Relaxed structures: Fm-3m Ca(111) on Pnma ZrPtGe(001)

2 cells of Ca(111) on 1 of ZrPtGe(001), with [10-1] along [010]; the film is strained by +1.3% and −1.9% in the plane and +0.1% along its normal. The learned potential PET-MAD placed the film on the substrate, for up to three pairs of terminations. DFT then relaxed up to 6 Å on each side of the interface, with the rest of the substrate held and the rest of the film rigid, and the same atoms of each slab alone.

The interface (8 Ca, 6 Ge, 6 Pt and 6 Zr atoms), relaxed in r2SCAN+rVV10:
26
Lattice="3.9774 0 0 0 6.6766 0 0 0 35.84" pbc="T T F"
Ge 0.989 1.685 7.036
Pt 0.994 5.768 7.033
Zr 2.978 3.506 7.696
Zr 2.979 0.283 8.589
Ge 0.992 4.923 9.291
Pt 0.994 2.354 9.62
Pt 2.983 4.282 10.626
Ge 2.983 1.703 11.046
Zr 0.993 6.505 11.528
Zr 0.993 3.164 12.552
Ge 2.982 5.054 13.036
Pt 2.982 0.952 13.494
Pt 0.993 5.685 14.506
Ge 0.993 1.628 14.819
Zr 2.981 3.57 15.38
Zr 2.982 0.247 16.401
Ge 0.993 4.937 16.988
Pt 0.99 2.272 17.223
Ca 2.979 3.602 18.962
Ca 0.991 0.324 19.375
Ca 0.987 2.82 22.477
Ca 2.976 6.12 22.589
Ca 2.975 1.788 25.721
Ca 0.986 5.127 25.721
Ca 0.988 0.792 28.838
Ca 2.977 4.13 28.838

The slab of Pnma ZrPtGe(001) alone (6 Ge, 6 Pt and 6 Zr atoms), relaxed in r2SCAN+rVV10:
18
Lattice="3.9774 0 0 0 6.6766 0 0 0 23.04" pbc="T T F"
Ge 0.989 1.685 6.506
Pt 0.994 5.768 6.504
Zr 2.978 3.506 7.166
Zr 2.979 0.283 8.06
Ge 0.992 4.923 8.762
Pt 0.994 2.354 9.09
Pt 2.983 4.282 10.096
Ge 2.983 1.703 10.517
Zr 0.993 6.505 10.998
Zr 0.994 3.163 12.033
Ge 2.982 5.047 12.511
Pt 2.982 0.952 12.954
Pt 0.993 5.694 13.97
Ge 0.993 1.595 14.268
Zr 2.982 3.612 14.916
Zr 2.982 0.194 15.871
Pt 0.993 2.413 16.531
Ge 0.993 5.004 16.506

The strained slab of Fm-3m Ca(111) alone (8 Ca atoms), relaxed in r2SCAN+rVV10:
8
Lattice="3.9774 0 0 0 6.6766 0 0 0 23.04" pbc="T T F"
Ca 0.946 0.458 6.809
Ca 2.938 3.796 6.804
Ca 0.949 2.814 9.926
Ca 2.938 6.148 9.93
Ca 2.97 1.799 13.119
Ca 0.981 5.138 13.119
Ca 0.983 0.803 16.236
Ca 2.972 4.141 16.236

The interface (8 Ca, 6 Ge, 6 Pt and 6 Zr atoms), relaxed in r2SCAN+rVV10:
26
Lattice="3.9774 0 0 0 6.6766 0 0 0 35.84" pbc="T T F"
Ge 0.993 1.614 6.937
Zr 2.977 3.359 7.589
Zr 2.98 0.261 8.378
Ge 0.991 5.024 8.671
Pt 0.995 2.379 9.453
Pt 2.983 4.326 10.309
Ge 2.983 1.68 10.778
Zr 0.993 6.441 11.183
Zr 0.994 3.157 12.269
Ge 2.983 5.061 12.748
Pt 2.982 0.935 13.172
Pt 0.994 5.697 14.216
Ge 0.994 1.568 14.553
Zr 2.983 3.483 15.007
Zr 2.983 0.339 16.284
Ge 0.994 4.634 16.509
Pt 0.996 2.051 17.061
Pt 2.983 4.836 17.83
Ca 0.996 6.292 19.291
Ca 2.987 2.59 19.375
Ca 2.99 5.172 22.547
Ca 1.002 1.814 22.747
Ca 2.991 0.824 25.826
Ca 1.002 4.162 25.826
Ca 2.993 3.166 28.943
Ca 1.004 6.504 28.943

The slab of Pnma ZrPtGe(001) alone (6 Ge, 6 Pt and 6 Zr atoms), relaxed in r2SCAN+rVV10:
18
Lattice="3.9774 0 0 0 6.6766 0 0 0 24" pbc="T T F"
Ge 0.993 1.614 6.676
Zr 2.977 3.359 7.328
Zr 2.98 0.261 8.116
Ge 0.991 5.024 8.41
Pt 0.995 2.379 9.191
Pt 2.983 4.326 10.048
Ge 2.983 1.68 10.517
Zr 0.993 6.441 10.922
Zr 0.994 3.157 12.008
Ge 2.982 5.067 12.494
Pt 2.982 0.924 12.898
Pt 0.994 5.588 14.09
Ge 0.994 1.533 14.233
Zr 2.982 3.502 14.811
Zr 2.982 0.316 15.933
Pt 0.994 2.289 16.547
Ge 0.994 5.237 16.736
Pt 2.983 4.051 17.343

The interface (8 Ca, 6 Ge, 6 Pt and 6 Zr atoms), relaxed in r2SCAN+rVV10:
26
Lattice="3.9774 0 0 0 6.6766 0 0 0 35.84" pbc="T T F"
Pt 2.984 0.665 6.834
Ge 0.994 1.848 7.44
Pt 0.995 5.584 7.637
Zr 2.984 3.595 8.22
Zr 2.981 0.109 9.373
Ge 0.995 4.817 9.944
Pt 0.998 2.219 10.078
Pt 2.985 4.268 11.275
Ge 2.985 1.726 11.662
Zr 0.995 6.482 12.173
Zr 0.995 3.066 13.226
Ge 2.983 4.977 13.674
Pt 2.982 0.974 14.107
Pt 0.994 5.643 15.021
Ge 0.994 1.645 15.68
Zr 2.982 3.531 16.062
Zr 2.982 0.08 16.791
Ge 0.993 4.918 17.521
Ca 0.993 1.971 18.861
Ca 2.981 5.167 19.747
Ca 2.973 1.387 22.472
Ca 0.986 4.668 22.926
Ca 0.982 0.315 25.926
Ca 2.971 3.654 25.926
Ca 0.984 2.657 29.043
Ca 2.973 5.996 29.043

The slab of Pnma ZrPtGe(001) alone (6 Ge, 6 Pt and 6 Zr atoms), relaxed in r2SCAN+rVV10:
18
Lattice="3.9774 0 0 0 6.6766 0 0 0 24" pbc="T T F"
Pt 2.984 0.665 6.675
Ge 0.994 1.848 7.281
Pt 0.995 5.584 7.478
Zr 2.984 3.595 8.062
Zr 2.981 0.109 9.215
Ge 0.995 4.817 9.785
Pt 0.998 2.219 9.92
Pt 2.985 4.268 11.117
Ge 2.985 1.726 11.504
Zr 0.995 6.491 11.997
Zr 0.996 3.067 13.11
Ge 2.984 4.996 13.494
Pt 2.984 0.969 13.947
Pt 0.995 5.709 14.816
Ge 0.995 1.619 15.583
Zr 2.984 3.558 15.862
Zr 2.984 6.664 16.704
Ge 0.995 4.891 17.282
